Relaxed structures: I4/mmm Na4OI2(001) on P63/mmc MoS2(0001)

5 cells of Na4OI2(001) on 12 of MoS2(0001), with [1-10] along [11-20]; the film is strained by +1.4% and −2.4% in the plane and +0.6% along its normal. The learned potential PET-MAD placed the film on the substrate, for up to three pairs of terminations. DFT then relaxed up to 6 Å on each side of the interface, with the rest of the substrate held and the rest of the film rigid, and the same atoms of each slab alone.

The interface (30 I, 48 Mo, 60 Na, 15 O and 96 S atoms), relaxed in r2SCAN+rVV10:
249
Lattice="6.3495 0 0 -3.1748 16.4966 0 0 0 60.48" pbc="T T F"
S 1.586 0.918 7.411
S 4.761 0.918 7.411
S -0.001 3.667 7.411
S 3.174 3.667 7.411
S 1.586 6.417 7.411
S 4.761 6.417 7.411
S -0.001 9.166 7.411
S 3.174 9.166 7.411
S -1.589 11.916 7.411
S 1.586 11.916 7.411
S -0.001 14.665 7.411
S 3.174 14.665 7.411
Mo -0.002 1.833 8.966
Mo 3.173 1.833 8.966
Mo 1.585 4.583 8.966
Mo 4.76 4.583 8.966
Mo -0.002 7.332 8.966
Mo 3.173 7.332 8.966
Mo -1.59 10.082 8.966
Mo 1.585 10.082 8.966
Mo -0.002 12.831 8.966
Mo 3.173 12.831 8.966
Mo -1.59 15.58 8.966
Mo 1.585 15.58 8.966
S 1.585 0.918 10.522
S 4.76 0.918 10.522
S -0.002 3.668 10.522
S 3.173 3.668 10.522
S 1.585 6.417 10.522
S 4.76 6.417 10.522
S -0.002 9.167 10.522
S 3.173 9.167 10.522
S -1.589 11.916 10.522
S 1.585 11.916 10.522
S -0.002 14.665 10.522
S 3.173 14.665 10.522
S 0 1.833 13.572
S 3.175 1.833 13.572
S 1.587 4.582 13.572
S 4.762 4.582 13.572
S 0 7.332 13.572
S 3.175 7.332 13.572
S -1.587 10.081 13.572
S 1.587 10.081 13.572
S 0 12.831 13.572
S 3.175 12.831 13.572
S -1.587 15.58 13.572
S 1.587 15.58 13.572
Mo 1.587 0.916 15.128
Mo 4.762 0.916 15.128
Mo 0 3.666 15.128
Mo 3.175 3.666 15.128
Mo 1.587 6.415 15.128
Mo 4.762 6.415 15.128
Mo 0 9.165 15.128
Mo 3.175 9.165 15.128
Mo -1.587 11.914 15.128
Mo 1.587 11.914 15.128
Mo 0 14.664 15.128
Mo 3.175 14.664 15.128
S 0 1.833 16.683
S 3.175 1.833 16.683
S 1.587 4.582 16.683
S 4.762 4.582 16.683
S 0 7.332 16.683
S 3.175 7.332 16.683
S -1.587 10.081 16.683
S 1.587 10.081 16.683
S 0 12.831 16.683
S 3.175 12.831 16.683
S -1.587 15.58 16.683
S 1.587 15.58 16.683
S 1.587 0.916 19.773
S 4.762 0.916 19.773
S 0 3.666 19.773
S 3.175 3.666 19.773
S 1.587 6.415 19.773
S 4.762 6.415 19.773
S 0 9.165 19.773
S 3.175 9.165 19.773
S -1.587 11.914 19.773
S 1.587 11.914 19.773
S 0 14.664 19.773
S 3.175 14.664 19.773
Mo 0 1.833 21.329
Mo 3.175 1.833 21.329
Mo 1.587 4.582 21.329
Mo 4.762 4.582 21.329
Mo 0 7.332 21.329
Mo 3.175 7.332 21.329
Mo -1.587 10.081 21.329
Mo 1.587 10.081 21.329
Mo 0 12.831 21.329
Mo 3.175 12.831 21.329
Mo -1.587 15.58 21.329
Mo 1.587 15.58 21.329
S 1.587 0.916 22.884
S 4.762 0.916 22.884
S 0 3.666 22.884
S 3.175 3.666 22.884
S 1.587 6.415 22.884
S 4.762 6.415 22.884
S 0 9.165 22.884
S 3.175 9.165 22.884
S -1.587 11.914 22.884
S 1.587 11.914 22.884
S 0 14.664 22.884
S 3.175 14.664 22.884
S 1.585 4.57 25.94
S 4.77 4.575 25.948
S -0.004 7.33 25.932
S 3.18 7.321 25.917
S -1.577 10.087 25.922
S 1.583 10.081 25.913
S -0.003 12.843 25.935
S 3.179 12.836 25.926
S 1.588 15.585 25.95
S 0 1.83 25.96
S 3.177 1.828 25.955
S -1.582 15.586 25.951
Mo 1.588 0.917 27.513
Mo 4.763 0.914 27.514
Mo 0.003 3.664 27.513
Mo 3.178 3.668 27.498
Mo 1.589 6.416 27.476
Mo 4.762 6.415 27.492
Mo 0.004 9.165 27.484
Mo 3.178 9.165 27.458
Mo -1.587 11.914 27.486
Mo 1.588 11.912 27.471
Mo 0.003 14.664 27.505
Mo 3.178 14.66 27.494
S 1.597 4.599 29.046
S 0.006 7.335 29.048
S 3.168 7.346 29.015
S -1.594 10.076 29.037
S 1.604 10.078 29.015
S 3.167 12.816 29.027
S -0.001 1.829 29.072
S 3.175 1.843 29.062
S 4.761 4.589 29.063
S 0.006 12.82 29.05
S -1.589 15.574 29.065
S 1.598 15.567 29.059
I 3.772 0.305 32.46
I 0.596 3.599 32.467
I 3.79 6.888 32.498
I 0.586 10.209 32.479
I -2.559 13.527 32.487
Na 0.601 0.311 32.629
Na 3.777 3.602 32.63
Na 0.603 6.905 32.628
Na 3.775 10.205 32.631
Na 0.605 13.504 32.628
O 0.602 0.309 34.882
Na 2.188 1.957 34.881
Na 5.363 1.955 34.882
O 3.776 3.603 34.882
Na -0.983 5.253 34.885
Na 2.19 5.254 34.883
O 0.605 6.905 34.881
Na -0.985 8.555 34.886
Na 2.19 8.555 34.886
O 3.775 10.206 34.881
Na -0.985 11.856 34.884
Na 2.19 11.857 34.885
O 0.605 13.505 34.881
Na -0.983 15.156 34.883
Na 2.191 15.155 34.883
Na 0.602 0.307 37.148
Na 3.777 3.606 37.148
Na 0.602 6.906 37.148
Na 3.777 10.205 37.148
Na 0.602 13.504 37.148
I 3.778 0.307 37.301
I 0.603 3.607 37.301
I 3.778 6.906 37.301
I 0.603 10.205 37.301
I -2.572 13.505 37.301
I 0.603 0.308 40.383
I 3.777 3.607 40.383
I 0.603 6.907 40.383
I 3.777 10.206 40.383
I 0.603 13.505 40.383
Na 3.777 0.307 40.536
Na 0.602 3.607 40.536
Na 3.777 6.906 40.536
Na 0.602 10.205 40.536
Na -2.573 13.505 40.536
O 3.777 0.307 42.803
Na 2.189 1.956 42.802
Na 5.364 1.958 42.802
O 0.603 3.607 42.803
Na -0.986 5.256 42.802
Na 2.189 5.257 42.802
O 3.777 6.906 42.803
Na -0.986 8.556 42.802
Na 2.189 8.555 42.802
O 0.602 10.205 42.803
Na -0.986 11.854 42.802
Na 2.189 11.856 42.802
O -2.572 13.505 42.803
Na -0.986 15.155 42.802
Na 2.189 15.154 42.802
Na 3.777 0.307 45.069
Na 0.602 3.606 45.069
Na 3.777 6.906 45.069
Na 0.602 10.205 45.069
Na -2.572 13.504 45.069
I 0.603 0.307 45.222
I 3.778 3.607 45.222
I 0.603 6.906 45.222
I 3.778 10.205 45.222
I 0.603 13.505 45.222
I 3.777 0.308 48.303
I 0.603 3.607 48.303
I 3.777 6.907 48.303
I 0.603 10.206 48.303
I -2.572 13.505 48.303
Na 0.602 0.307 48.457
Na 3.777 3.607 48.457
Na 0.602 6.906 48.457
Na 3.777 10.205 48.457
Na 0.602 13.505 48.457
O 0.607 0.309 50.707
Na 2.195 1.961 50.714
Na 5.36 1.951 50.71
O 3.782 3.608 50.707
Na -0.98 5.26 50.714
Na 2.185 5.251 50.71
O 0.607 6.908 50.707
Na -0.99 8.55 50.71
Na 2.195 8.559 50.714
O 3.782 10.207 50.707
Na 2.185 11.849 50.71
Na -0.98 11.859 50.714
O 0.607 13.506 50.707
Na -0.99 15.149 50.71
Na 2.195 15.158 50.714
Na 0.604 0.304 52.946
Na 3.779 3.603 52.946
Na 0.604 6.903 52.946
Na 3.779 10.202 52.946
Na 0.604 13.501 52.946
I 3.779 0.307 53.15
I 0.604 3.607 53.15
I 3.779 6.906 53.15
I 0.604 10.206 53.15
I -2.571 13.505 53.15

The strained slab of I4/mmm Na4OI2(001) alone (30 I, 60 Na and 15 O atoms), relaxed in r2SCAN+rVV10:
105
Lattice="6.3495 0 0 -3.1748 16.4966 0 0 0 34.56" pbc="T T F"
I 3.778 0.308 6.931
I 0.604 3.607 6.931
I 3.779 6.906 6.931
I 0.604 10.206 6.931
I -2.571 13.505 6.931
Na 0.603 0.307 7.136
Na 3.778 3.606 7.136
Na 0.603 6.905 7.136
Na 3.778 10.205 7.136
Na 0.603 13.504 7.136
O 0.604 0.31 9.376
Na 2.191 1.96 9.371
Na 5.363 1.957 9.372
O 3.779 3.609 9.376
Na -0.983 5.259 9.371
Na 2.188 5.256 9.372
O 0.604 6.909 9.376
Na -0.986 8.556 9.372
Na 2.191 8.559 9.371
O 3.779 10.208 9.376
Na -0.984 11.858 9.371
Na 2.188 11.855 9.372
O 0.604 13.507 9.376
Na -0.986 15.154 9.372
Na 2.191 15.157 9.371
Na 0.602 0.308 11.627
Na 3.777 3.608 11.627
Na 0.602 6.907 11.627
Na 3.777 10.206 11.627
Na 0.602 13.506 11.627
I 3.778 0.309 11.78
I 0.603 3.608 11.78
I 3.778 6.907 11.78
I 0.603 10.207 11.78
I -2.572 13.506 11.78
I 0.603 0.31 14.862
I 3.778 3.609 14.862
I 0.603 6.908 14.862
I 3.778 10.208 14.862
I 0.603 13.507 14.862
Na 3.777 0.309 15.015
Na 0.602 3.608 15.015
Na 3.777 6.907 15.015
Na 0.602 10.207 15.015
Na -2.573 13.506 15.015
O 3.777 0.309 17.281
Na 2.189 1.958 17.281
Na 5.364 1.959 17.281
O 0.603 3.608 17.281
Na -0.986 5.257 17.281
Na 2.189 5.258 17.281
O 3.777 6.907 17.281
Na -0.986 8.558 17.281
Na 2.189 8.556 17.281
O 0.603 10.207 17.281
Na -0.986 11.856 17.281
Na 2.189 11.857 17.281
O -2.572 13.506 17.281
Na -0.986 15.156 17.281
Na 2.189 15.155 17.281
Na 3.777 0.308 19.548
Na 0.602 3.608 19.548
Na 3.777 6.907 19.548
Na 0.602 10.206 19.548
Na -2.572 13.506 19.548
I 0.603 0.309 19.701
I 3.778 3.608 19.701
I 0.603 6.907 19.701
I 3.778 10.207 19.701
I 0.603 13.506 19.701
I 3.778 0.31 22.782
I 0.603 3.609 22.782
I 3.778 6.908 22.782
I 0.603 10.208 22.782
I -2.572 13.507 22.782
Na 0.602 0.309 22.936
Na 3.777 3.608 22.936
Na 0.602 6.907 22.936
Na 3.777 10.207 22.936
Na 0.602 13.506 22.936
O 0.607 0.31 25.186
Na 2.195 1.962 25.193
Na 5.36 1.953 25.189
O 3.782 3.61 25.186
Na -0.979 5.261 25.193
Na 2.185 5.252 25.189
O 0.607 6.909 25.186
Na -0.99 8.552 25.189
Na 2.195 8.561 25.193
O 3.782 10.208 25.186
Na -0.979 11.86 25.193
Na 2.185 11.851 25.189
O 0.607 13.508 25.186
Na -0.99 15.15 25.189
Na 2.195 15.159 25.193
Na 0.604 0.305 27.425
Na 3.779 3.605 27.425
Na 0.604 6.904 27.425
Na 3.779 10.203 27.425
Na 0.604 13.503 27.425
I 3.779 0.309 27.628
I 0.604 3.608 27.628
I 3.779 6.907 27.628
I 0.604 10.207 27.628
I -2.571 13.506 27.628
